Relaxed structures: GaP0.375Sb0.625/InP on InP(110)

Each layer is strained to the substrate's lattice, and an alloy is one quasirandom cell.

A superlattice of the two layers (Ga32In32P44Sb20), relaxed in r2SCAN:
128
Lattice="8.3226 0 0 0 11.77 0 0 0 33.1733" pbc="T T T"
Ga 0.164 5.855 0.943
Ga 3.998 5.855 0.943
Ga 0.003 0.307 1.13
Ga 4.158 0.307 1.129
P 2.081 4.428 1.121
Sb 6.242 4.454 1.134
Sb 2.081 10.495 1.138
Sb 6.242 10.495 1.088
P 0.041 1.658 3.121
P 4.12 1.658 3.121
Sb 0.066 7.386 3.064
Sb 4.096 7.386 3.063
Ga 6.242 8.843 3.093
Ga 2.081 3.054 3.156
Ga 6.242 2.918 3.28
Ga 2.081 9.034 3.3
Ga 0.146 0.146 4.991
Ga 4.015 0.146 4.991
P 6.242 4.44 5.129
P 2.081 4.452 5.143
Ga 0.003 5.735 5.087
Ga 4.158 5.735 5.087
P 2.081 10.506 5.132
Sb 6.242 10.464 5.116
Ga 6.242 3.126 7.081
Sb 0.052 7.405 7.144
Sb 4.11 7.405 7.144
Ga 2.081 9.101 7.074
Sb 0.04 1.638 7.169
Sb 4.121 1.638 7.169
Ga 2.081 3.246 7.221
Ga 6.242 8.937 7.25
P 2.081 4.442 9.316
Sb 6.242 4.477 9.337
Ga 0.182 5.874 9.279
Ga 3.979 5.874 9.279
Ga 0.004 0.301 9.438
Ga 4.157 0.301 9.438
Sb 2.081 10.484 9.362
Sb 6.242 10.481 9.378
P 0.041 1.673 11.38
P 4.121 1.673 11.381
Ga 2.081 3.052 11.36
Sb 0.064 7.379 11.392
Sb 4.097 7.379 11.392
Ga 6.242 8.832 11.398
Ga 6.242 2.937 11.518
Ga 2.081 9.03 11.563
Ga 0.14 0.163 13.227
Ga 4.021 0.163 13.227
P 2.081 4.43 13.383
P 6.242 4.423 13.425
Ga 0.001 5.717 13.397
Ga 4.16 5.717 13.397
P 2.081 10.522 13.399
Sb 6.242 10.488 13.399
Sb 0.021 1.61 15.405
Sb 4.14 1.61 15.405
Ga 6.242 3.149 15.432
Ga 2.081 3.184 15.436
Sb 0.03 7.437 15.401
Sb 4.131 7.437 15.401
Ga 2.081 9.091 15.36
Ga 6.242 8.965 15.545
P 2.081 4.334 17.514
P 6.242 4.34 17.489
P 2.081 10.186 17.474
P 6.242 10.183 17.562
In 0.003 11.659 17.607
In 4.159 11.659 17.607
In 0.009 5.803 17.655
In 4.152 5.803 17.655
In 2.081 2.822 19.589
In 6.242 2.837 19.575
In 2.081 8.718 19.59
P 4.165 1.361 19.675
P 8.319 1.361 19.675
P 0 7.26 19.718
P 4.162 7.26 19.718
In 6.242 8.722 19.656
P 2.081 4.286 21.701
P 6.242 4.294 21.687
P 2.081 10.191 21.689
P 6.242 10.197 21.736
In 0.004 5.762 21.77
In 4.158 5.762 21.77
In 0.002 11.666 21.762
In 4.159 11.666 21.762
P 0.002 1.364 23.841
P 4.16 1.364 23.841
In 2.081 2.836 23.806
In 6.242 2.832 23.781
P 0.003 7.242 23.838
P 4.159 7.241 23.838
In 2.081 8.72 23.781
In 6.242 8.713 23.81
P 2.081 4.286 25.911
P 6.242 4.294 25.872
In 0.002 5.766 25.916
In 4.159 5.766 25.916
P 2.081 10.194 25.868
P 6.242 10.197 25.884
In 0.001 11.665 25.928
In 4.16 11.665 25.928
In 2.081 8.724 27.945
P 4.165 1.338 28.036
P 8.319 1.338 28.036
In 2.081 2.807 27.998
In 6.242 2.818 27.951
P 4.164 7.258 27.981
P 8.32 7.258 27.981
In 6.242 8.734 27.962
P 6.242 4.318 30.003
P 2.081 10.176 30.041
P 2.081 4.309 30.061
In 0.006 5.778 30.051
In 4.156 5.778 30.051
P 6.242 10.164 30.072
In 0.004 11.647 30.149
In 4.157 11.647 30.149
In 6.242 2.834 32.059
In 2.081 8.72 32.12
In 6.242 8.665 32.138
P 0.021 1.415 32.21
P 4.141 1.415 32.21
In 2.081 2.921 32.196
P 0.031 7.196 32.173
P 4.131 7.196 32.173
